Relaxed structures: Mg(0001) on MgF2(101) (rutile structure)

The metal film is strained to fit the substrate, and the learned potential PET-MAD placed it. DFT then relaxed the substrate's upper half and the film's two nearest planes, with the rest of the film rigid.

The strained film alone (24 Mg atoms), relaxed in r2SCAN+rVV10:
24
Lattice="-5.5163 0 0 0 -9.2085 0 0 0 30.1461" pbc="T T F"
Mg -4.373 -4.232 16.749
Mg -1.592 -8.832 16.759
Mg -4.35 -7.294 16.759
Mg -1.603 -5.761 16.816
Mg -1.615 -2.685 16.75
Mg -4.361 -1.155 16.816
Mg -5.315 -8.827 19.394
Mg -2.557 -7.296 19.394
Mg -5.315 -5.758 19.395
Mg -2.56 -4.224 19.387
Mg -5.317 -2.69 19.387
Mg -2.557 -1.156 19.395
Mg -1.584 -8.829 22.005
Mg -4.342 -7.294 22.005
Mg -1.584 -5.76 22.005
Mg -4.342 -4.225 22.005
Mg -1.584 -2.69 22.005
Mg -4.342 -1.155 22.005
Mg -5.262 -8.829 24.568
Mg -2.504 -7.294 24.568
Mg -5.262 -5.76 24.568
Mg -2.504 -4.225 24.568
Mg -5.262 -2.69 24.568
Mg -2.504 -1.155 24.568

The substrate's slab alone (32 F and 16 Mg atoms), relaxed in r2SCAN+rVV10:
48
Lattice="-5.5163 0 0 0 -9.2085 0 0 0 30.1461" pbc="T T F"
F -4.519 -5.987 5.502
F -1.76 -5.523 5.5
F -4.519 -1.383 5.502
F -1.76 -0.919 5.5
Mg -0.538 -6.774 6.284
Mg -3.295 -4.739 6.286
Mg -0.538 -2.17 6.284
Mg -3.295 -0.135 6.286
F -4.936 -8.308 6.948
F -2.177 -7.807 6.948
F -4.936 -3.704 6.948
F -2.177 -3.202 6.948
F -0.666 -6 8.078
F -3.423 -5.511 8.079
F -0.666 -1.396 8.078
F -3.423 -0.907 8.079
Mg -5.024 -9.181 8.784
Mg -2.265 -6.935 8.786
Mg -5.024 -4.577 8.784
Mg -2.265 -2.331 8.786
F -1.098 -8.3 9.56
F -3.857 -7.815 9.56
F -1.098 -3.696 9.56
F -3.857 -3.211 9.56
F -2.34 -5.998 10.561
F -5.098 -5.513 10.561
F -2.34 -1.394 10.561
F -5.098 -0.908 10.561
Mg -3.933 -6.878 11.335
Mg -1.173 -4.632 11.334
Mg -3.933 -2.274 11.335
Mg -1.173 -0.027 11.334
F -2.776 -8.302 12.041
F -0.017 -7.812 12.043
F -2.776 -3.698 12.041
F -0.017 -3.207 12.043
F -4.018 -6.009 13.174
F -1.258 -5.498 13.174
F -4.018 -1.405 13.174
F -1.258 -0.894 13.174
Mg -2.9 -9.074 13.835
Mg -0.142 -7.038 13.835
Mg -2.9 -4.47 13.835
Mg -0.142 -2.434 13.835
F -4.441 -8.294 14.618
F -1.684 -7.816 14.618
F -4.441 -3.69 14.618
F -1.684 -3.212 14.618

The strained film alone (24 Mg atoms), relaxed in r2SCAN+rVV10:
24
Lattice="-5.5163 0 0 0 -9.2085 0 0 0 30.1461" pbc="T T F"
Mg -1.067 -8.818 16.625
Mg -3.825 -7.283 16.625
Mg -1.067 -5.749 16.625
Mg -3.825 -4.214 16.625
Mg -1.067 -2.679 16.625
Mg -3.825 -1.144 16.625
Mg -4.797 -8.815 19.267
Mg -2.038 -7.28 19.267
Mg -4.797 -5.746 19.267
Mg -2.038 -4.211 19.267
Mg -4.797 -2.676 19.267
Mg -2.038 -1.141 19.267
Mg -1.076 -8.818 21.899
Mg -3.834 -7.284 21.899
Mg -1.076 -5.749 21.899
Mg -3.834 -4.214 21.899
Mg -1.076 -2.679 21.899
Mg -3.834 -1.145 21.899
Mg -4.753 -8.818 24.462
Mg -1.995 -7.283 24.462
Mg -4.753 -5.749 24.462
Mg -1.995 -4.214 24.462
Mg -4.753 -2.679 24.462
Mg -1.995 -1.144 24.462
